Relaxed point defects in Ba2GaGeP (P21/m)

Each is one defect in a periodic cell, named by the atoms that it adds and removes. Nearby atoms may have rearranged, and its site needn't be the most stable one. Unless it was free, the lattice is the bulk crystal's, which may come from another functional.

One P vacancy (Ba20Ga10Ge10P9, charge +1), relaxed in r2SCAN:
49
Lattice="-1.7798 -9.0243 7.8318 -7.2201 -4.5121 -8.5997 8.9999 -9.0243 0.7679" pbc="T T T"
P -1.543 -10.154 -6.514
Ge 2.08 -12.416 -6.149
Ba -0.9 -12.425 -4.49
Ba -0.877 -7.895 -4.498
Ba -6.384 -10.142 -4.099
Ba 2.521 -14.651 -3.371
Ba 2.497 -10.135 -3.394
P -5.666 -12.392 -2.077
P -5.669 -7.83 -2.109
Ga -8.049 -12.397 -1.718
Ge -0.285 -19.169 -1.621
Ge -0.264 -14.649 -1.618
Ge -0.279 -10.163 -1.617
Ge -0.285 -5.629 -1.613
P 3.328 -7.96 -1.339
Ga 0.934 -16.914 -0.98
Ga 1.133 -12.397 -0.996
Ga 0.939 -7.904 -0.972
Ga 0.95 -3.378 -0.965
Ba -2.742 -16.923 -0.89
Ba -2.719 -12.419 -0.898
Ba -2.739 -7.926 -0.911
Ba 6.329 -12.403 -0.119
Ba 6.247 -7.889 -0.133
Ba -6.238 -14.657 0.136
Ba -6.239 -10.14 0.13
Ba 2.681 -14.696 0.91
Ba 2.694 -10.125 0.921
Ba 2.742 -5.652 0.893
Ga -0.938 -19.185 0.977
Ga -0.917 -14.662 0.957
Ga -0.932 -10.166 0.955
Ga -0.961 -5.659 0.971
P -3.303 -14.658 1.322
P -3.312 -10.168 1.328
Ge 0.325 -12.419 1.625
Ge 0.286 -7.91 1.63
Ge 0.26 -3.395 1.638
Ge 0.297 -16.937 1.663
Ga 8.051 -10.137 1.746
P 5.638 -14.66 2.048
P 5.646 -10.161 2.054
Ba -2.544 -12.42 3.328
Ba -2.636 -7.907 3.329
Ba 6.334 -12.422 4.104
Ba 0.836 -14.664 4.502
Ba 0.823 -10.13 4.513
Ge -2.065 -10.127 6.223
P 1.544 -12.411 6.523

One Ge vacancy (Ba20Ga10Ge9P10, charge +4), loosely relaxed in r2SCAN:
49
Lattice="-1.7798 -9.0243 7.8318 -7.2201 -4.5121 -8.5997 8.9999 -9.0243 0.7679" pbc="T T T"
P -1.415 -10.196 -6.49
Ba -0.823 -7.882 -4.468
Ba -0.965 -12.426 -4.36
Ba -6.287 -10.139 -4.139
Ba 2.638 -14.731 -3.269
Ba 2.645 -10.032 -3.263
Ga -8.074 -12.402 -2.086
P -5.668 -7.891 -2.068
P -5.765 -12.405 -2.008
Ge -0.265 -19.185 -1.592
Ge -0.312 -14.649 -1.632
Ge -0.309 -10.13 -1.617
Ge -0.289 -5.626 -1.605
P 3.295 -12.386 -1.403
P 3.345 -7.876 -1.299
Ga 0.956 -16.893 -0.983
Ga 0.94 -12.378 -0.971
Ga 0.979 -3.422 -0.993
Ba -2.771 -16.836 -0.942
Ba -2.797 -12.379 -0.854
Ba -2.75 -7.921 -0.906
Ga 0.966 -7.877 -0.942
Ba 6.197 -12.514 -0.199
Ba 6.282 -7.905 -0.123
Ba -6.272 -14.737 0.106
Ba -6.27 -10.07 0.125
Ga -0.934 -18.908 0.918
Ba 2.753 -14.607 0.899
Ba 2.788 -10.152 0.896
Ba 2.83 -5.67 0.912
Ga -0.985 -14.598 0.969
Ga -0.97 -10.16 0.985
Ga -0.981 -5.721 0.964
P -3.344 -14.666 1.329
P -3.35 -10.169 1.325
Ge 0.311 -16.861 1.617
Ge 0.301 -12.401 1.629
Ge 0.312 -7.921 1.647
Ge 0.303 -3.452 1.592
Ga 8.019 -10.461 1.671
P 5.665 -14.665 2.063
P 5.758 -10.136 2.102
Ba -2.617 -12.41 3.341
Ba -2.704 -7.893 3.287
Ba 6.377 -12.45 4.105
Ba 0.882 -14.638 4.498
Ba 0.901 -10.203 4.459
Ge -2.045 -10.138 6.281
P 1.557 -12.418 6.532

One Ge vacancy (Ba20Ga10Ge9P10, charge +2), loosely relaxed in r2SCAN:
49
Lattice="-1.7798 -9.0243 7.8318 -7.2201 -4.5121 -8.5997 8.9999 -9.0243 0.7679" pbc="T T T"
P -1.438 -10.173 -6.514
Ba -0.827 -12.417 -4.469
Ba -0.836 -7.888 -4.505
Ba -6.296 -10.149 -4.139
Ba 2.595 -14.757 -3.299
Ba 2.574 -10.057 -3.302
Ga -8.115 -12.391 -2.073
P -5.689 -7.914 -2.058
P -5.799 -12.406 -1.971
Ge -0.311 -19.167 -1.65
Ge -0.318 -14.653 -1.637
Ge -0.31 -10.132 -1.617
Ge -0.297 -5.62 -1.625
P 3.308 -12.404 -1.423
P 3.343 -7.875 -1.322
Ga 0.947 -12.39 -0.981
Ba -2.751 -16.903 -0.892
Ga 0.929 -16.911 -0.939
Ba -2.797 -12.398 -0.885
Ba -2.759 -7.911 -0.915
Ga 0.959 -7.869 -0.938
Ga 0.958 -3.397 -0.93
Ba 6.224 -12.445 -0.17
Ba 6.269 -7.913 -0.116
Ba -6.284 -14.716 0.159
Ba -6.283 -10.079 0.152
Ga -0.962 -14.64 0.948
Ba 2.762 -14.618 0.887
Ba 2.795 -10.148 0.872
Ga -0.959 -5.671 0.943
Ba 2.815 -5.676 0.924
Ga -0.847 -19.128 1.006
Ga -0.966 -10.158 0.957
P -3.339 -14.646 1.31
P -3.346 -10.169 1.302
Ge 0.314 -12.395 1.624
Ge 0.323 -16.866 1.666
Ge 0.318 -7.91 1.653
Ge 0.322 -3.435 1.671
Ga 8.116 -10.261 1.76
P 5.672 -14.663 2.056
P 5.753 -10.152 2.085
Ba -2.606 -12.405 3.314
Ba -2.679 -7.918 3.279
Ba 6.357 -12.435 4.098
Ba 0.848 -14.649 4.491
Ba 0.885 -10.166 4.475
Ge -2.079 -10.15 6.227
P 1.545 -12.394 6.549

One Ge vacancy (Ba20Ga10Ge9P10, charge +3, atomic moments summing to 0.3 μB), relaxed in r2SCAN:
49
Lattice="-1.7798 -9.0243 7.8318 -7.2201 -4.5121 -8.5997 8.9999 -9.0243 0.7679" pbc="T T T"
P -1.437 -10.181 -6.498
Ba -0.83 -7.877 -4.479
Ba -0.871 -12.422 -4.405
Ba -6.287 -10.139 -4.139
Ba 2.617 -14.738 -3.277
Ba 2.608 -10.054 -3.278
Ga -8.082 -12.399 -2.101
P -5.676 -7.901 -2.071
P -5.778 -12.408 -2.001
Ge -0.283 -19.185 -1.601
Ge -0.314 -14.653 -1.631
Ge -0.31 -10.134 -1.618
Ge -0.292 -5.626 -1.613
P 3.303 -12.395 -1.403
P 3.345 -7.879 -1.31
Ga 0.95 -16.902 -0.974
Ga 0.943 -12.385 -0.973
Ga 0.965 -3.413 -0.964
Ba -2.768 -16.855 -0.923
Ba -2.796 -12.385 -0.884
Ba -2.76 -7.917 -0.915
Ga 0.962 -7.877 -0.935
Ba 6.211 -12.487 -0.194
Ba 6.274 -7.91 -0.124
Ba -6.278 -14.723 0.13
Ba -6.276 -10.076 0.126
Ba 2.761 -14.617 0.89
Ba 2.792 -10.149 0.889
Ba 2.821 -5.67 0.917
Ga -0.916 -18.978 0.955
Ga -0.978 -14.608 0.959
Ga -0.967 -10.159 0.969
Ga -0.969 -5.699 0.957
P -3.345 -14.651 1.32
P -3.35 -10.171 1.313
Ge 0.311 -16.861 1.625
Ge 0.306 -12.399 1.63
Ge 0.314 -3.441 1.636
Ga 8.059 -10.388 1.714
Ge 0.316 -7.918 1.655
P 5.669 -14.663 2.065
P 5.758 -10.149 2.098
Ba -2.613 -12.408 3.333
Ba -2.695 -7.908 3.287
Ba 6.371 -12.446 4.114
Ba 0.869 -14.644 4.498
Ba 0.898 -10.192 4.463
Ge -2.06 -10.138 6.264
P 1.548 -12.406 6.545

One Ba vacancy (Ba19Ga10Ge10P10, charge -2), relaxed in r2SCAN:
49
Lattice="-1.7798 -9.0243 7.8318 -7.2201 -4.5121 -8.5997 8.9999 -9.0243 0.7679" pbc="T T T"
P -1.543 -10.142 -6.504
Ge 2.083 -12.405 -6.147
Ba -0.852 -12.42 -4.481
Ba -0.846 -7.825 -4.514
Ba -6.415 -10.171 -4.104
Ba 2.636 -14.65 -3.361
Ba 2.632 -10.116 -3.358
P -5.665 -12.441 -2.116
P -5.67 -7.895 -2.102
Ge -0.276 -14.648 -1.686
Ga -8.038 -12.406 -1.692
Ge -0.267 -10.145 -1.654
Ge -0.288 -19.17 -1.628
Ge -0.274 -5.666 -1.525
P 3.371 -12.398 -1.369
P 3.341 -7.853 -1.356
Ba -2.638 -3.392 -1.115
Ga 0.936 -16.898 -0.985
Ga 0.981 -12.404 -0.998
Ga 0.96 -7.915 -0.952
Ba -2.746 -16.907 -0.927
Ba -2.732 -7.927 -0.895
Ga 0.931 -3.384 -0.922
Ba -2.745 -12.415 -0.76
Ba 6.259 -7.893 -0.101
Ba -6.226 -14.663 0.137
Ba -6.218 -10.15 0.128
Ba 2.761 -14.632 0.888
Ba 2.756 -10.168 0.882
Ba 2.742 -5.645 0.89
Ga -0.93 -19.165 0.98
Ga -0.95 -14.649 0.976
Ga -0.955 -10.191 1.003
Ga -0.938 -5.662 1.006
P -3.315 -14.713 1.273
P -3.323 -10.126 1.291
Ge 0.324 -12.424 1.548
Ge 0.312 -16.929 1.638
Ge 0.315 -7.937 1.678
Ge 0.312 -3.4 1.686
Ga 8.06 -10.156 1.774
P 5.679 -14.665 2.058
P 5.673 -10.172 2.065
Ba -2.646 -7.966 3.309
Ba 6.383 -12.431 4.059
Ba 0.601 -14.574 4.44
Ba 0.609 -10.218 4.457
Ge -2.068 -10.106 6.3
P 1.523 -12.413 6.492

One Ga vacancy (Ba20Ga9Ge10P10, charge -3), loosely relaxed in r2SCAN:
49
Lattice="-1.7798 -9.0243 7.8318 -7.2201 -4.5121 -8.5997 8.9999 -9.0243 0.7679" pbc="T T T"
P -1.546 -10.173 -6.477
Ge 2.081 -12.407 -6.196
Ba -0.768 -7.899 -4.477
Ba -0.778 -12.409 -4.415
Ba -6.41 -10.175 -4.104
Ba 2.598 -14.588 -3.311
Ba 2.659 -10.179 -3.307
P -5.642 -12.405 -2.066
P -5.741 -7.918 -2.11
Ge -0.316 -19.248 -1.663
Ge -0.321 -14.775 -1.693
Ga -8.053 -12.423 -1.742
Ge -0.325 -9.992 -1.73
Ge -0.299 -5.587 -1.64
P 3.8 -12.414 -1.539
P 3.293 -7.87 -1.317
Ga 0.84 -16.937 -1.008
Ga 0.866 -7.873 -1.007
Ga 0.929 -3.374 -0.98
Ba -2.761 -16.946 -0.86
Ba -2.613 -12.418 -0.923
Ba -2.812 -7.848 -0.886
Ba 6.205 -7.936 -0.093
Ba 6.388 -12.404 -0.013
Ba -6.242 -14.651 0.133
Ba -6.252 -10.123 0.113
Ba 2.647 -10.367 0.64
Ba 2.647 -14.453 0.657
Ga -0.878 -10.238 0.923
Ba 2.728 -5.678 0.891
Ga -0.935 -19.174 0.975
Ga -0.884 -14.582 0.963
Ga -0.947 -5.686 1.002
P -3.31 -14.676 1.294
P -3.314 -10.156 1.263
Ge 0.314 -16.912 1.623
Ge 0.31 -7.946 1.65
Ge 0.321 -3.398 1.664
Ga 8.051 -10.135 1.763
P 5.634 -14.67 2.148
Ge 0.116 -12.414 2.079
P 5.636 -10.131 2.138
Ba -2.576 -7.95 3.32
Ba -2.919 -12.421 3.411
Ba 6.418 -12.402 4.146
Ba 0.842 -14.631 4.457
Ba 0.862 -10.165 4.466
Ge -2.068 -10.128 6.212
P 1.544 -12.408 6.555

One interstitial P atom (Ba20Ga10Ge10P11, charge +1), relaxed in r2SCAN:
51
Lattice="-1.7798 -9.0243 7.8318 -7.2201 -4.5121 -8.5997 8.9999 -9.0243 0.7679" pbc="T T T"
P -1.613 -10.057 -6.493
Ge 1.97 -12.382 -6.27
Ba -0.828 -12.391 -4.554
Ba -0.839 -7.863 -4.455
Ba -6.468 -10.094 -4.144
Ba 2.66 -14.632 -3.364
Ba 2.675 -10.179 -3.366
P -5.748 -12.366 -2.203
P -5.69 -7.889 -2.088
Ga -8.124 -12.385 -1.792
Ge -0.365 -19.126 -1.657
Ge -0.314 -14.622 -1.679
Ge -0.315 -10.166 -1.687
Ge -0.294 -5.668 -1.599
P 3.315 -12.412 -1.339
P 3.299 -7.933 -1.301
Ba -2.819 -12.419 -1.073
Ga 0.913 -16.887 -0.985
Ga 0.951 -12.405 -1.004
Ga 0.914 -7.934 -0.96
Ba -2.781 -16.871 -0.867
Ba -2.752 -7.957 -0.865
Ga 0.935 -3.389 -0.899
Ba 6.226 -12.436 -0.151
Ba 6.218 -7.867 -0.092
Ba -6.339 -14.576 0.086
Ba -6.321 -10.192 0.056
Ba 2.764 -14.658 0.872
Ga -0.905 -14.554 0.914
Ga -0.903 -10.296 0.917
Ba 2.767 -10.173 0.88
Ba 2.701 -5.669 0.912
Ga -1.019 -19.137 0.951
Ga -0.972 -5.679 0.99
P -3.341 -14.384 1.421
P -3.336 -10.458 1.434
Ge 0.206 -16.879 1.6
Ge 0.388 -12.433 1.609
Ge 0.208 -7.989 1.615
Ge 0.254 -3.401 1.65
P -4.433 -12.415 1.726
Ga 8.003 -10.154 1.738
P 5.649 -14.755 2.102
P 5.635 -10.162 2.078
Ba -2.635 -7.975 3.37
Ba -2.167 -12.445 3.659
Ba 6.319 -12.422 4.071
Ba 0.924 -14.707 4.539
Ba 0.878 -10.141 4.493
Ge -2.093 -10.141 6.216
P 1.53 -12.41 6.539

One interstitial P atom (Ba20Ga10Ge10P11, charge -1), loosely relaxed in r2SCAN:
51
Lattice="-1.7798 -9.0243 7.8318 -7.2201 -4.5121 -8.5997 8.9999 -9.0243 0.7679" pbc="T T T"
P -1.555 -10.216 -6.546
Ge 2.046 -12.473 -6.249
Ba -0.773 -12.441 -4.541
Ba -0.749 -7.99 -4.527
Ba -6.418 -10.216 -4.133
Ba 2.596 -14.661 -3.373
Ba 2.939 -10.184 -3.42
P -5.689 -7.914 -2.152
P -5.662 -12.462 -2.13
Ga -8.042 -12.481 -1.764
Ge -0.309 -19.221 -1.673
Ge -0.315 -14.691 -1.676
Ge -0.305 -5.652 -1.653
Ge -0.352 -10.185 -1.612
P 3.263 -12.455 -1.297
P 3.257 -7.929 -1.294
Ga 0.922 -16.948 -1.027
Ga 0.899 -12.429 -0.958
Ba -2.763 -7.893 -0.959
Ga 0.967 -3.431 -0.964
Ba -2.741 -16.978 -0.911
Ba -2.764 -12.505 -0.946
Ga 0.889 -7.942 -0.943
Ba 6.229 -12.41 -0.224
Ba 6.235 -7.976 -0.217
Ba -6.321 -10.197 0.048
Ba -6.272 -14.699 0.109
Ga -0.963 -19.238 0.919
Ga -0.964 -14.717 0.949
Ba 2.727 -14.715 0.881
Ba 2.724 -10.187 0.889
Ga -0.958 -5.679 0.946
Ba 2.748 -5.687 0.899
Ga -0.899 -10.207 1.006
P -3.37 -10.193 1.176
P -3.341 -14.732 1.306
Ge 0.262 -16.971 1.566
Ge 0.285 -3.443 1.633
Ge 0.306 -12.508 1.669
Ga 8.045 -10.2 1.707
Ge 0.298 -7.926 1.673
P 5.657 -14.688 2.024
P 5.661 -10.192 2.05
P -4.769 -10.224 2.885
Ba -2.64 -12.476 3.342
Ba -2.662 -7.93 3.321
Ba 6.377 -12.468 4.049
Ba 0.804 -14.71 4.484
Ba 0.791 -10.19 4.494
Ge -2.01 -10.201 6.218
P 1.568 -12.471 6.5

One interstitial P atom (Ba20Ga10Ge10P11, charge -3), loosely relaxed in r2SCAN:
51
Lattice="-1.7798 -9.0243 7.8318 -7.2201 -4.5121 -8.5997 8.9999 -9.0243 0.7679" pbc="T T T"
P -1.597 -10.132 -6.536
Ge 1.871 -12.427 -6.346
P -4.061 -3.378 -5.093
Ba -0.779 -12.429 -4.542
Ba -0.733 -7.949 -4.523
Ba -6.356 -10.123 -4.093
Ba 2.819 -14.502 -3.331
Ba 2.825 -10.315 -3.329
P -5.647 -12.438 -2.142
P -5.634 -7.891 -2.07
Ga -8.04 -12.416 -1.762
Ge -0.273 -19.167 -1.684
Ge -0.264 -14.669 -1.676
Ge -0.27 -10.136 -1.682
Ge -0.293 -5.604 -1.629
P 3.316 -7.875 -1.336
P 3.206 -12.425 -1.061
Ba -2.748 -16.922 -0.969
Ga 0.989 -16.925 -0.983
Ga 0.942 -7.899 -0.994
Ga 0.939 -3.335 -0.952
Ba -2.715 -12.43 -0.857
Ga 0.884 -12.418 -0.863
Ba -2.721 -7.883 -0.929
Ba 6.172 -12.414 -0.266
Ba 6.24 -7.899 -0.15
Ba -6.199 -14.53 0.291
Ba -6.191 -10.295 0.251
Ga -0.995 -19.184 0.909
Ga -0.863 -14.732 0.945
Ga -0.871 -10.125 0.937
Ba 2.732 -5.608 0.856
Ba 2.73 -14.698 0.979
Ba 2.691 -10.129 0.953
Ga -0.928 -5.616 0.963
P -3.184 -14.809 1.241
P -3.189 -10.04 1.227
Ge 0.343 -17.012 1.633
Ge 0.293 -3.357 1.625
Ge 0.25 -12.429 1.709
Ga 7.972 -10.151 1.665
Ge 0.334 -7.855 1.667
P 5.688 -14.637 2.077
P 5.608 -10.191 2.067
Ba -2.923 -12.43 3.252
Ba -2.589 -7.889 3.292
Ba 6.479 -12.381 4.07
Ba 0.717 -14.622 4.473
Ba 0.728 -10.179 4.467
Ge -2.097 -10.14 6.17
P 1.536 -12.383 6.495

One interstitial Ge atom (Ba20Ga10Ge11P10, charge +2), loosely relaxed in r2SCAN:
51
Lattice="-1.7798 -9.0243 7.8318 -7.2201 -4.5121 -8.5997 8.9999 -9.0243 0.7679" pbc="T T T"
P -1.452 -10.178 -6.495
Ge 2.231 -12.425 -5.971
Ba -0.881 -12.444 -4.459
Ba -0.88 -7.853 -4.519
Ge 4.256 -12.397 -4.027
Ba -6.36 -10.231 -4.045
Ba 2.381 -14.982 -3.407
Ba 2.388 -9.808 -3.427
P -5.658 -7.95 -2.063
P -5.633 -12.437 -2.004
P 3.359 -12.383 -1.76
Ge -0.305 -14.686 -1.663
Ge -0.306 -5.616 -1.682
Ga -7.961 -12.418 -1.577
Ge -0.301 -10.123 -1.648
Ge -0.248 -19.235 -1.536
P 3.337 -7.799 -1.31
Ga 0.983 -12.389 -1.128
Ba -2.74 -7.924 -0.966
Ga 0.983 -16.967 -0.909
Ba -2.727 -16.933 -0.94
Ba -2.72 -12.41 -0.906
Ga 0.97 -7.815 -0.932
Ga 0.978 -3.385 -0.932
Ba 6.265 -12.43 -0.239
Ba 6.247 -7.899 -0.151
Ba -6.168 -14.714 0.236
Ba -6.151 -10.135 0.258
Ba 2.776 -14.647 0.771
Ba 2.775 -10.116 0.792
Ga -0.892 -14.656 0.883
Ga -0.882 -10.136 0.904
Ga -0.959 -5.665 0.89
Ba 2.824 -5.618 0.948
Ga -0.886 -19.127 0.998
P -3.22 -14.685 1.259
P -3.208 -10.121 1.288
Ge 0.402 -12.395 1.496
Ge 0.353 -16.856 1.631
Ge 0.345 -7.888 1.639
Ge 0.294 -3.463 1.631
Ga 8.062 -10.258 1.731
P 5.668 -14.678 2.001
P 5.699 -10.165 2.055
Ba -2.838 -12.411 3.298
Ba -2.608 -7.887 3.296
Ba 6.315 -12.465 4.053
Ba 0.854 -14.567 4.465
Ba 0.848 -10.154 4.524
Ge -2.028 -10.112 6.286
P 1.565 -12.412 6.544

One interstitial Ge atom (Ba20Ga10Ge11P10, charge -2), relaxed in r2SCAN:
51
Lattice="-1.7798 -9.0243 7.8318 -7.2201 -4.5121 -8.5997 8.9999 -9.0243 0.7679" pbc="T T T"
P -1.581 -10.131 -6.542
Ge 1.945 -12.414 -6.308
Ba -0.801 -12.416 -4.536
Ba -0.845 -7.878 -4.521
Ba -6.395 -10.168 -4.079
Ge -4.137 -3.333 -3.992
Ba 2.637 -14.704 -3.406
Ba 2.575 -10.106 -3.438
P -5.654 -12.41 -2.059
P -5.682 -7.943 -2.064
Ge -0.287 -14.692 -1.756
Ge -0.304 -10.083 -1.751
Ge -0.303 -19.178 -1.688
Ga -8.046 -12.414 -1.744
Ge -0.245 -5.627 -1.63
P 3.368 -12.416 -1.353
P 3.323 -7.867 -1.364
Ga 0.943 -12.4 -1.084
Ga 0.935 -16.949 -0.986
Ba -2.696 -12.415 -0.95
Ga 0.944 -7.879 -1.009
Ga 0.976 -3.353 -0.955
Ba -2.747 -16.911 -0.941
Ba -2.747 -7.893 -0.942
Ba 6.313 -12.423 -0.191
Ba 6.254 -7.912 -0.179
Ba -6.224 -14.588 0.264
Ba -6.218 -10.245 0.277
Ba 2.764 -14.674 0.845
Ba 2.751 -10.142 0.82
Ga -0.983 -19.169 0.914
Ga -0.872 -14.666 0.869
Ga -0.874 -10.17 0.883
Ba 2.736 -5.64 0.863
Ga -0.917 -5.663 0.966
P -3.222 -14.665 1.234
P -3.221 -10.158 1.233
Ge 0.302 -16.943 1.615
Ge 0.348 -12.421 1.555
Ge 0.322 -7.918 1.646
Ge 0.293 -3.391 1.624
Ga 8.011 -10.14 1.687
P 5.684 -14.695 2.079
P 5.633 -10.166 2.059
Ba -2.636 -7.962 3.307
Ba -2.801 -12.421 3.366
Ba 6.389 -12.413 4.074
Ba 0.786 -14.611 4.477
Ba 0.814 -10.14 4.509
Ge -2.026 -10.133 6.2
P 1.564 -12.376 6.519

One interstitial Ge atom (Ba20Ga10Ge11P10, charge +1, atomic moments summing to 0.5 μB), loosely relaxed in r2SCAN:
51
Lattice="-1.7798 -9.0243 7.8318 -7.2201 -4.5121 -8.5997 8.9999 -9.0243 0.7679" pbc="T T T"
P -1.462 -10.178 -6.49
Ge 2.204 -12.438 -6.005
Ba -0.872 -12.442 -4.469
Ba -0.856 -7.857 -4.524
Ba -6.366 -10.233 -4.052
Ge 4.283 -12.394 -4.01
Ba 2.407 -14.964 -3.402
Ba 2.395 -9.82 -3.421
P -5.653 -7.959 -2.064
P -5.629 -12.442 -2.019
Ge -0.3 -14.687 -1.667
P 3.348 -12.391 -1.729
Ge -0.293 -5.609 -1.674
Ga -7.977 -12.427 -1.625
Ge -0.297 -10.107 -1.649
Ge -0.245 -19.233 -1.548
P 3.345 -7.798 -1.317
Ga 0.957 -12.391 -1.125
Ba -2.731 -7.917 -0.951
Ga 0.96 -7.819 -0.952
Ga 0.971 -16.975 -0.938
Ba -2.72 -16.921 -0.917
Ba -2.706 -12.399 -0.906
Ga 0.97 -3.379 -0.944
Ba 6.269 -12.426 -0.215
Ba 6.257 -7.897 -0.143
Ba -6.171 -14.704 0.222
Ba -6.163 -10.15 0.249
Ba 2.761 -14.646 0.767
Ba 2.765 -10.131 0.779
Ga -0.881 -14.645 0.903
Ga -0.871 -10.138 0.928
Ga -0.948 -5.66 0.916
Ba 2.805 -5.621 0.944
Ga -0.879 -19.133 1.012
P -3.223 -14.675 1.26
P -3.213 -10.123 1.285
Ge 0.382 -12.401 1.524
Ge 0.343 -16.868 1.623
Ge 0.336 -7.897 1.638
Ge 0.294 -3.464 1.638
Ga 8.079 -10.246 1.754
P 5.663 -14.674 2.009
P 5.697 -10.163 2.058
Ba -2.846 -12.413 3.285
Ba -2.599 -7.887 3.29
Ba 6.333 -12.467 4.05
Ba 0.839 -14.56 4.46
Ba 0.841 -10.153 4.526
Ge -2.03 -10.115 6.28
P 1.568 -12.411 6.544

One interstitial Ge atom (Ba20Ga10Ge11P10, charge -1, atomic moments summing to 0.4 μB), relaxed in r2SCAN:
51
Lattice="-1.7798 -9.0243 7.8318 -7.2201 -4.5121 -8.5997 8.9999 -9.0243 0.7679" pbc="T T T"
P -1.565 -10.142 -6.546
Ge 1.983 -12.432 -6.28
Ba -0.815 -12.429 -4.547
Ba -0.849 -7.883 -4.532
Ba -6.387 -10.175 -4.09
Ba 2.49 -10.064 -3.457
Ba 2.633 -14.735 -3.407
Ge 4.842 -12.201 -3.243
P -5.661 -12.408 -2.065
P -5.679 -7.944 -2.065
Ge -0.298 -19.18 -1.669
Ge -0.268 -14.666 -1.716
Ga -8.041 -12.409 -1.741
Ge -0.321 -10.079 -1.732
Ge -0.249 -5.632 -1.628
P 3.373 -12.434 -1.386
P 3.324 -7.873 -1.367
Ga 0.93 -12.368 -1.083
Ga 0.95 -16.957 -0.97
Ga 0.943 -7.874 -0.993
Ga 0.974 -3.359 -0.962
Ba -2.736 -16.921 -0.94
Ba -2.713 -12.406 -0.946
Ba -2.753 -7.902 -0.93
Ba 6.319 -12.445 -0.181
Ba 6.251 -7.913 -0.17
Ba -6.228 -14.621 0.205
Ba -6.224 -10.246 0.305
Ba 2.76 -10.14 0.816
Ga -0.97 -19.172 0.921
Ga -0.891 -14.663 0.886
Ba 2.752 -14.681 0.862
Ga -0.883 -10.163 0.89
Ba 2.741 -5.64 0.878
Ga -0.922 -5.667 0.962
P -3.249 -14.669 1.235
P -3.229 -10.16 1.253
Ge 0.35 -12.416 1.546
Ge 0.297 -16.935 1.613
Ge 0.329 -7.922 1.636
Ge 0.292 -3.4 1.627
Ga 8.021 -10.163 1.7
P 5.683 -14.698 2.071
P 5.642 -10.176 2.055
Ba -2.724 -12.431 3.335
Ba -2.611 -7.953 3.301
Ba 6.377 -12.43 4.062
Ba 0.801 -14.614 4.47
Ba 0.827 -10.139 4.49
Ge -2.034 -10.135 6.197
P 1.564 -12.382 6.512

One interstitial Ba atom (Ba21Ga10Ge10P10, charge +2), relaxed in r2SCAN:
51
Lattice="-1.7798 -9.0243 7.8318 -7.2201 -4.5121 -8.5997 8.9999 -9.0243 0.7679" pbc="T T T"
P -1.533 -10.137 -6.505
Ge 2.149 -12.406 -6.17
Ba -3.596 -3.349 -5.017
Ba -0.922 -12.411 -4.494
Ba -0.929 -7.84 -4.48
Ba -6.413 -10.16 -4.131
Ba 2.331 -14.743 -3.43
Ba 2.313 -10.022 -3.4
P -5.716 -7.851 -2.168
P -5.666 -12.373 -2.029
Ga -8.058 -12.391 -1.715
Ge -0.308 -5.665 -1.662
Ge -0.317 -19.156 -1.622
Ge -0.363 -14.624 -1.619
P 3.369 -12.392 -1.592
Ge -0.351 -10.137 -1.587
P 3.31 -7.934 -1.319
Ga 0.966 -12.388 -1.087
Ga 0.885 -16.878 -1.001
Ga 0.931 -3.448 -0.965
Ba -2.768 -16.897 -0.85
Ba -2.772 -12.389 -0.862
Ba -2.792 -7.946 -0.866
Ga 0.919 -7.892 -0.943
Ba 6.305 -12.434 -0.103
Ba 6.253 -7.903 -0.137
Ba -6.313 -14.796 0.015
Ba -6.318 -9.977 0.019
Ba 2.772 -14.608 0.768
Ba 2.799 -10.181 0.808
Ba 2.752 -5.683 0.91
Ga -0.939 -19.151 0.971
Ga -0.968 -14.622 0.966
Ga -0.951 -10.169 0.992
Ga -0.965 -5.697 0.966
P -3.391 -14.491 1.475
Ge 0.386 -12.407 1.467
P -3.376 -10.303 1.487
Ge 0.25 -16.86 1.606
Ge 0.281 -7.945 1.646
Ge 0.264 -3.457 1.62
Ga 8.084 -10.172 1.743
P 5.64 -14.73 2.07
P 5.698 -10.155 2.083
Ba -2.641 -7.941 3.374
Ba -1.931 -12.425 3.512
Ba 6.294 -12.474 4.085
Ba 1.008 -14.756 4.464
Ba 0.986 -10.059 4.496
Ge -2.048 -10.152 6.204
P 1.536 -12.455 6.453

One interstitial Ga atom (Ba20Ga11Ge10P10, charge +1), relaxed in r2SCAN:
51
Lattice="-1.7798 -9.0243 7.8318 -7.2201 -4.5121 -8.5997 8.9999 -9.0243 0.7679" pbc="T T T"
P -1.504 -10.165 -6.509
Ge 2.118 -12.433 -6.129
Ba -0.885 -12.438 -4.492
Ba -0.887 -7.852 -4.524
Ga -4.35 -3.374 -4.359
Ba -6.378 -10.199 -4.094
Ba 2.393 -9.924 -3.456
Ba 2.396 -14.871 -3.427
P -5.644 -12.412 -2.052
P -5.674 -7.927 -2.095
Ge -0.283 -14.668 -1.652
Ga -8.005 -12.409 -1.685
Ge -0.273 -5.629 -1.664
Ge -0.272 -19.203 -1.593
P 3.351 -12.391 -1.581
Ge -0.282 -10.126 -1.644
P 3.337 -7.859 -1.353
Ga 0.942 -12.394 -1.074
Ga 0.958 -16.965 -0.951
Ba -2.739 -7.906 -0.956
Ga 0.966 -7.85 -0.966
Ga 0.971 -3.374 -0.964
Ba -2.724 -16.925 -0.925
Ba -2.724 -12.398 -0.91
Ba 6.307 -12.429 -0.222
Ba 6.254 -7.909 -0.163
Ba -6.211 -14.663 0.2
Ba -6.2 -10.164 0.22
Ba 2.755 -14.658 0.807
Ba 2.759 -10.136 0.812
Ga -0.9 -14.664 0.919
Ga -0.895 -10.127 0.933
Ga -0.947 -5.658 0.925
Ba 2.778 -5.63 0.906
Ga -0.916 -19.159 0.976
P -3.255 -14.663 1.269
P -3.247 -10.132 1.29
Ge 0.358 -12.408 1.534
Ge 0.319 -16.898 1.621
Ge 0.323 -7.903 1.628
Ge 0.285 -3.442 1.629
Ga 8.064 -10.218 1.732
P 5.664 -14.682 2.018
P 5.68 -10.165 2.05
Ba -2.604 -12.41 3.298
Ba -2.612 -7.898 3.305
Ba 6.315 -12.464 4.047
Ba 0.865 -14.601 4.468
Ba 0.859 -10.134 4.51
Ge -2.029 -10.119 6.237
P 1.568 -12.397 6.526
